Relaxed point defects in CdMg4O5 (C2/m)

Each is one defect in a periodic cell, named by the atoms that it adds and removes. Nearby atoms may have rearranged, and its site needn't be the most stable one. Unless it was free, the lattice is the bulk crystal's, which may come from another functional.

One interstitial H atom (Cd8HMg32O40, charge +1), loosely relaxed in r2SCAN:
81
Lattice="3.7021 -6.0862 -6.5606 -3.7021 -6.0862 6.5606 -10.1511 0 0.0174" pbc="T T T"
Cd 3.687 -6.084 -6.559
O -2.923 -6.087 -5.801
Mg 0.915 -6.078 -5.209
O -0.437 -7.616 -4.495
O -5.525 -6.088 -4.496
O -0.443 -4.552 -4.498
Mg -6.949 -7.607 -3.903
Mg -1.872 -6.081 -3.942
Mg -6.955 -4.56 -3.903
O -8.3 -9.127 -3.254
O -3.231 -7.624 -3.312
O 1.851 -6.079 -3.29
O -3.24 -4.586 -3.262
Mg 0.516 -7.599 -2.662
Mg -4.608 -6.108 -2.703
Mg 0.499 -4.569 -2.656
Mg -4.597 -9.149 -2.645
Mg -4.585 -3.055 -2.628
O -0.93 -9.16 -2.083
O -0.948 -6.107 -2.087
O -0.94 -3.052 -2.061
O -6.004 -7.597 -2.048
O -5.993 -4.589 -2.043
Mg -2.232 -7.74 -1.562
Mg -2.305 -10.675 -1.354
Mg -2.255 -4.535 -1.388
Mg -7.379 -9.132 -1.336
Mg -7.371 -6.088 -1.346
Mg -7.368 -3.047 -1.328
Mg -2.301 -1.528 -1.341
O -3.549 -9.118 -0.794
O -3.454 -6.136 -0.779
O -8.619 -4.571 -0.752
O -8.629 -10.638 -0.72
O -8.627 -7.607 -0.739
O -3.538 -3.081 -0.745
O -8.619 -1.534 -0.725
H -2.793 -6.622 -0.187
Cd -5.078 -10.656 0.004
Cd -0.03 -9.098 0.012
Cd -5.113 -7.649 0.027
Cd -0.019 -6.082 -0.005
Cd -5.084 -4.568 0.024
Cd -0.011 -3.055 0.014
Cd -5.073 -1.527 0.014
O -1.72 -7.499 0.644
O -1.553 -10.617 0.748
O -6.635 -9.137 0.782
O -6.61 -6.095 0.763
O -1.566 -4.583 0.79
O -6.622 -3.06 0.759
O -1.549 -1.524 0.758
Mg -7.867 -1.535 1.346
Mg -7.877 -10.654 1.356
Mg -2.81 -9.111 1.352
Mg -7.877 -7.611 1.377
Mg -7.871 -4.576 1.367
Mg -2.784 -3.037 1.366
Mg -2.78 -6.015 1.636
O -9.246 -9.116 2.081
O -4.146 -7.582 2.084
O -9.234 -6.103 2.081
O -4.14 -4.572 2.087
O -9.22 -3.052 2.081
Mg -5.571 -3.08 2.605
Mg -5.586 -9.132 2.656
Mg -10.625 -7.604 2.725
Mg -5.594 -6.102 2.672
Mg -10.631 -4.548 2.683
O -1.848 -9.109 3.265
O -6.939 -7.621 3.298
O -6.933 -4.58 3.281
O -11.986 -6.087 3.368
Mg -8.289 -6.095 3.934
Mg -3.221 -7.633 3.965
Mg -3.217 -4.535 3.979
O -9.711 -7.619 4.53
O -4.646 -6.094 4.506
O -9.721 -4.565 4.517
Mg -11.074 -6.084 5.254
O -7.24 -6.094 5.816

One interstitial H atom (Cd8HMg32O40, charge -1), loosely relaxed in r2SCAN:
81
Lattice="3.7021 -6.0862 -6.5606 -3.7021 -6.0862 6.5606 -10.1511 0 0.0174" pbc="T T T"
O -2.909 -6.085 -5.806
Mg 0.926 -6.086 -5.186
O -0.422 -7.61 -4.49
O -5.506 -6.09 -4.49
O -0.412 -4.539 -4.531
Mg -6.936 -7.609 -3.894
Mg -1.872 -6.058 -3.942
Mg -6.946 -4.561 -3.9
O -8.294 -9.123 -3.255
O -3.2 -7.609 -3.304
O -8.294 -6.095 -3.254
O -3.259 -4.546 -3.296
O -8.31 -3.07 -3.201
Mg -4.56 -9.126 -2.654
Mg -4.559 -6.093 -2.654
Mg -4.588 -3.04 -2.656
Mg 0.489 -7.608 -2.597
Mg 0.484 -4.552 -2.646
O -0.984 -9.345 -2.19
O -0.98 -5.872 -2.19
O -5.94 -7.609 -2.088
O -6.013 -4.566 -2.055
O -0.95 -3.002 -2.061
Mg -2.292 -10.67 -1.384
Mg -2.257 -7.611 -1.392
Mg -2.291 -4.55 -1.384
Mg -2.292 -1.522 -1.362
Mg -7.336 -9.137 -1.345
Mg -7.336 -6.08 -1.344
Mg -7.375 -3.052 -1.329
H -0.504 -7.615 -1.007
O -3.51 -9.123 -0.779
O -3.509 -6.096 -0.779
O -3.535 -3.039 -0.761
O -8.609 -10.64 -0.716
O -8.371 -7.608 -0.681
O -8.608 -4.578 -0.713
O -8.61 -1.523 -0.72
Cd -0.007 -12.162 -0.006
Cd -5.054 -10.645 -0.009
Cd -0.023 -9.093 -0.013
Cd -5.06 -7.609 0.003
Cd -0.024 -6.125 -0.014
Cd -5.053 -4.573 -0.01
Cd -0.007 -3.057 -0.005
Cd -5.069 -1.523 0.009
O -1.532 -10.653 0.772
O -6.569 -9.153 0.797
O -6.568 -6.064 0.795
O -1.533 -4.565 0.773
O -6.611 -3.046 0.755
O -1.539 -1.523 0.767
O -1.626 -7.61 1.007
Mg -7.838 -7.609 1.331
Mg -7.867 -10.639 1.357
Mg -2.791 -9.132 1.39
Mg -2.79 -6.087 1.39
Mg -7.868 -4.58 1.356
Mg -2.776 -3.046 1.374
Mg -7.86 -1.523 1.358
O -4.114 -4.593 2.03
O -9.222 -9.138 2.074
O -4.188 -7.609 2.095
O -9.221 -6.08 2.072
O -9.209 -3.042 2.071
Mg -5.576 -9.12 2.649
Mg -5.576 -6.097 2.648
Mg -5.574 -3.074 2.617
Mg -10.665 -7.609 2.686
Mg -10.649 -4.57 2.661
O -6.951 -7.609 3.287
O -6.96 -4.587 3.264
O -12.013 -6.062 3.359
Mg -3.218 -7.609 3.922
Mg -8.29 -6.092 3.905
Mg -3.218 -4.579 3.914
O -9.721 -7.608 4.515
O -4.652 -6.129 4.499
O -9.715 -4.565 4.506
Mg -11.078 -6.08 5.231
O -7.238 -6.093 5.801

One interstitial H atom (Cd8HMg32O40, atomic moments summing to 0.8 μB), loosely relaxed in r2SCAN:
81
Lattice="3.7021 -6.0862 -6.5606 -3.7021 -6.0862 6.5606 -10.1511 0 0.0174" pbc="T T T"
O -2.91 -6.087 -5.798
Mg 0.922 -6.084 -5.206
O -0.428 -7.61 -4.494
O -5.508 -6.089 -4.487
O -0.424 -4.556 -4.505
Mg -6.931 -7.609 -3.903
Mg -1.871 -6.074 -3.933
Mg -6.945 -4.567 -3.897
O -8.295 -9.127 -3.262
O -3.214 -7.609 -3.287
O -8.295 -6.091 -3.262
O -3.233 -4.561 -3.281
O -8.301 -3.055 -3.239
Mg 0.532 -7.608 -2.679
Mg -4.579 -9.133 -2.646
Mg -4.578 -6.086 -2.646
Mg 0.497 -4.554 -2.648
Mg -4.58 -3.043 -2.641
O -0.956 -9.227 -2.118
O -5.989 -7.609 -2.064
O -0.954 -5.99 -2.119
O -6.014 -4.569 -2.055
O -0.94 -3.03 -2.062
Mg -2.296 -10.665 -1.366
Mg -2.334 -7.61 -1.393
Mg -2.295 -4.553 -1.366
Mg -2.29 -1.523 -1.359
Mg -7.351 -9.136 -1.344
Mg -7.351 -6.082 -1.344
Mg -7.367 -3.046 -1.338
H -0.489 -7.61 -1.045
O -3.526 -9.129 -0.762
O -3.525 -6.09 -0.762
O -3.534 -3.042 -0.754
O -8.608 -10.647 -0.735
O -8.51 -7.61 -0.708
O -8.608 -4.571 -0.734
O -8.606 -1.523 -0.735
Cd -5.067 -10.649 0.002
Cd -10.149 -9.15 0.035
Cd -5.073 -7.609 0.009
Cd -10.15 -6.069 0.035
Cd -5.067 -4.569 0.002
Cd 0 -3.042 -0.004
Cd -5.073 -1.523 0.005
Cd 0 -0.004 -0.004
O -1.537 -10.652 0.763
O -6.598 -9.14 0.78
O -6.598 -6.078 0.78
O -1.537 -4.566 0.763
O -6.612 -3.045 0.764
O -1.539 -1.523 0.763
O -1.565 -7.609 0.873
Mg -7.857 -10.651 1.368
Mg -2.786 -9.132 1.375
Mg -7.846 -7.609 1.362
Mg -2.786 -6.086 1.376
Mg -7.858 -4.568 1.368
Mg -2.78 -3.048 1.355
Mg -7.858 -1.523 1.361
O -9.211 -9.133 2.082
O -4.15 -7.61 2.078
O -9.21 -6.085 2.081
O -4.126 -4.576 2.056
O -9.21 -3.043 2.074
Mg -5.572 -3.058 2.628
Mg -5.571 -9.125 2.652
Mg -10.652 -7.609 2.677
Mg -5.572 -6.093 2.652
Mg -10.646 -4.565 2.663
O -6.934 -7.609 3.29
O -12.003 -6.076 3.321
O -6.936 -4.572 3.28
Mg -3.207 -7.609 3.918
Mg -8.282 -6.089 3.92
Mg -3.205 -4.578 3.913
O -9.716 -7.609 4.509
O -4.643 -6.101 4.499
O -9.716 -4.561 4.506
Mg -11.068 -6.086 5.222
O -7.236 -6.091 5.808
